Relaxed structures: P-43m Cu3TaS4(110) on I-42d CuGaS2(110)

2 cells of Cu3TaS4(110) on 2 of CuGaS2(110), with [1-10] along [1-10]; the film is strained by −2.6% and −4.0% in the plane and +2.5% along its normal. The learned potential PET-MAD placed the film on the substrate, for up to three pairs of terminations. DFT then relaxed up to 6 Å on each side of the interface, with the rest of the substrate held and the rest of the film rigid, and the same atoms of each slab alone.

The interface (54 Cu, 24 Ga, 88 S and 10 Ta atoms), relaxed in r2SCAN+rVV10:
176
Lattice="4.3727 6.0972 0 -8.5019 6.0972 0 0 0 56" pbc="T T F"
S -3.189 2.337 6.748
S -5.254 8.434 6.748
S -7.486 5.406 7.073
S -1.048 5.406 7.073
Cu -1.369 3.237 7.602
Ga -5.573 6.471 7.593
Ga 0.864 6.471 7.593
Cu -3.434 9.334 7.602
Cu -6.149 8.968 8.77
Cu 0.289 8.968 8.77
S -4.242 5.25 8.948
S 2.195 5.25 8.948
Ga -2.126 6.092 8.945
Ga 4.312 6.092 8.945
S 0.088 2.283 8.981
S -1.976 8.38 8.981
S -3.174 2.287 10.814
Ga -1.013 3.061 10.824
S -7.455 5.346 10.832
S -1.018 5.346 10.832
Cu -5.294 6.093 10.81
Cu 1.143 6.093 10.81
S -5.239 8.384 10.814
Ga -3.078 9.158 10.824
Cu 0 0 12.7
S 0.029 2.285 12.702
Ga -4.251 3.049 12.7
Ga 2.186 3.049 12.7
S -4.22 5.337 12.699
S 2.218 5.337 12.699
Cu -2.065 6.097 12.7
S -2.035 8.382 12.702
S -3.187 2.288 14.578
Cu -1.032 3.049 14.576
S -1.003 5.334 14.575
Ga -5.283 6.097 14.576
Ga 1.154 6.097 14.576
S -5.252 8.385 14.578
Cu -3.097 9.146 14.576
S -3.067 11.431 14.575
Ga 0 0 16.452
S 0.031 2.288 16.45
Cu -4.251 3.049 16.452
Cu 2.186 3.049 16.452
S -4.221 5.334 16.454
S 2.216 5.334 16.454
Ga -2.065 6.097 16.452
S -2.033 8.385 16.45
Ga -1.032 3.049 18.328
S -7.438 5.337 18.33
S -1.001 5.337 18.33
Cu -5.283 6.097 18.328
Cu 1.154 6.097 18.328
S -5.254 8.382 18.326
S 1.183 8.382 18.326
Ga -3.097 9.146 18.328
Cu 0 0 20.204
S 0.029 2.285 20.205
Ga -4.251 3.049 20.204
Ga 2.186 3.049 20.204
S -4.22 5.337 20.202
S 2.218 5.337 20.202
Cu -2.065 6.097 20.204
S -2.035 8.382 20.205
S -3.187 2.288 22.081
Cu -1.032 3.049 22.079
S -1.003 5.334 22.078
Ga -5.283 6.097 22.079
Ga 1.154 6.097 22.079
S -5.252 8.385 22.081
Cu -3.097 9.146 22.079
S -3.067 11.431 22.078
Ga 0 0.02 23.941
S 0.02 2.305 23.957
Cu 2.179 3.046 23.958
S -4.211 5.334 23.958
S 2.22 5.334 23.955
Ga -2.054 6.091 23.96
S -2.041 8.379 23.951
Cu 0.115 9.14 23.96
S -7.381 5.31 25.772
S -0.994 5.358 25.848
S -5.301 8.309 25.83
S 1.208 8.364 25.825
Ga -3.188 9.125 25.794
Ga -1.004 3.071 25.872
Cu 1.17 6.065 25.854
Cu -5.165 5.978 25.96
Cu -0.18 0.218 27.241
Ga -4.456 3.487 27.192
Ga 2.08 3.164 27.591
S -2.004 8.416 27.64
S 2.259 5.397 27.728
Cu -2.178 6.092 27.66
S -0.027 2.351 27.785
S -4.311 5.47 27.981
Cu -3.127 8.739 29.498
S -1.121 5.388 29.611
Cu 1.118 5.663 29.566
S -5.372 8.461 29.57
Ta -0.204 4.455 31.511
Ta -4.452 7.491 31.49
S -0.206 2.171 31.555
Cu 1.953 2.954 31.563
S -4.434 5.225 31.578
S 1.998 5.234 31.609
Cu -2.279 6.029 31.559
S -2.269 8.309 31.554
S -1.245 5.2 33.447
S -5.477 8.241 33.422
Cu -1.202 2.888 33.508
Cu -5.437 5.942 33.513
Cu 0.918 5.931 33.536
Cu -3.325 8.995 33.508
S 0.964 8.249 33.578
S -3.281 11.306 33.576
S -0.181 2.18 35.484
S -4.432 5.229 35.484
S 1.977 5.184 35.486
Cu 4.151 5.962 35.489
Ta 2.024 7.492 35.483
S -2.274 8.232 35.486
Cu -0.1 9.011 35.489
Ta -2.227 10.54 35.483
S 0.981 8.248 37.4
S -3.27 11.296 37.4
Cu -1.209 2.886 37.46
S -1.21 5.197 37.521
Cu -5.46 5.935 37.46
Cu 0.974 5.938 37.458
S -5.46 8.246 37.521
Cu -3.277 8.987 37.458
S -0.21 2.135 39.437
Cu 1.964 2.913 39.439
Ta -0.162 4.443 39.434
S -4.461 5.184 39.437
S 2.006 5.229 39.434
Cu -2.287 5.962 39.439
Ta -4.413 7.492 39.434
S -2.246 8.277 39.434
Cu -1.212 2.89 41.409
S -1.206 5.199 41.35
Cu -5.463 5.938 41.409
Cu 0.978 5.935 41.41
S -5.456 8.248 41.35
Cu -3.273 8.984 41.41
S 0.977 8.246 41.471
S -3.274 11.294 41.471
S -0.181 2.18 43.385
S -4.432 5.229 43.385
S 1.977 5.184 43.387
Cu 4.151 5.962 43.39
Ta 2.024 7.492 43.384
S -2.274 8.232 43.387
Cu -0.1 9.011 43.39
Ta -2.227 10.54 43.384
Cu 0.892 5.925 45.309
S 0.969 8.247 45.287
Cu -3.359 8.974 45.309
S -3.282 11.296 45.287
Cu -1.17 2.828 45.396
Cu -5.421 5.876 45.396
S -1.239 5.142 45.472
S -5.49 8.191 45.472
S 2.039 5.283 47.195
S -2.212 8.332 47.195
Cu 2.011 2.985 47.335
Cu -2.24 6.033 47.335
S -0.151 2.159 47.353
Ta -0.167 4.436 47.397
S -4.402 5.208 47.353
Ta -4.418 7.485 47.397
Cu 0.888 6.324 48.77
Cu -3.363 9.373 48.77
S -1.091 5.505 49.262
S -5.342 8.554 49.262

The strained slab of P-43m Cu3TaS4(110) alone (30 Cu, 40 S and 10 Ta atoms), relaxed in r2SCAN+rVV10:
80
Lattice="4.3727 6.0972 0 -8.5019 6.0972 0 0 0 33.6" pbc="T T F"
S -1.082 5.499 6.969
S -5.338 8.54 6.968
Cu 0.921 6.292 7.422
Cu -3.336 9.338 7.418
Ta -0.174 4.453 8.849
Ta -4.425 7.5 8.849
S -0.174 2.169 8.867
Cu 1.994 2.986 8.892
S -4.42 5.217 8.869
Cu -2.252 6.04 8.893
S 2.035 5.287 9.041
S -2.219 8.34 9.039
Cu -1.188 2.856 10.833
S -1.252 5.165 10.777
Cu -5.437 5.902 10.832
S -5.505 8.211 10.777
Cu 0.886 5.93 10.927
S 0.96 8.252 10.944
Cu -3.367 8.98 10.927
S -3.291 11.301 10.944
S -0.182 2.188 12.849
S -4.433 5.237 12.849
Ta 2.023 7.5 12.849
Ta -2.228 10.548 12.849
S 1.975 5.191 12.852
Cu 4.149 5.97 12.855
S -2.276 8.24 12.852
Cu -0.101 9.019 12.855
Cu -1.21 2.894 14.826
Cu -5.461 5.943 14.826
Cu 0.973 5.946 14.824
S 0.98 8.256 14.765
Cu -3.278 8.995 14.824
S -3.271 11.304 14.765
S -1.211 5.205 14.886
S -5.462 8.254 14.886
S -0.211 2.143 16.803
Cu 1.963 2.921 16.805
Ta -0.163 4.451 16.799
S -4.462 5.191 16.803
S 2.004 5.237 16.8
Cu -2.288 5.97 16.805
Ta -4.414 7.5 16.799
S -2.247 8.286 16.8
S -1.207 5.207 18.716
S -5.458 8.256 18.716
Cu -1.214 2.898 18.775
Cu -5.465 5.946 18.775
Cu 0.976 5.943 18.776
S 0.976 8.254 18.837
Cu -3.275 8.992 18.776
S -3.275 11.302 18.837
Ta 2.023 7.5 20.75
Ta -2.228 10.548 20.75
S -0.182 2.188 20.75
S -4.433 5.237 20.75
S 1.975 5.191 20.753
Cu 4.149 5.97 20.756
S -2.276 8.24 20.753
Cu -0.101 9.019 20.756
Cu 0.891 5.933 22.675
S 0.968 8.255 22.653
Cu -3.36 8.982 22.675
S -3.283 11.304 22.653
Cu -1.171 2.836 22.761
S -1.24 5.15 22.838
Cu -5.422 5.884 22.761
S -5.491 8.199 22.838
S 2.038 5.291 24.561
S -2.213 8.34 24.561
S -0.153 2.167 24.719
Cu 2.01 2.993 24.701
S -4.404 5.216 24.719
Cu -2.241 6.041 24.701
Ta -0.169 4.444 24.762
Ta -4.42 7.493 24.762
Cu 0.887 6.332 26.136
Cu -3.364 9.381 26.136
S -1.093 5.513 26.628
S -5.344 8.562 26.628
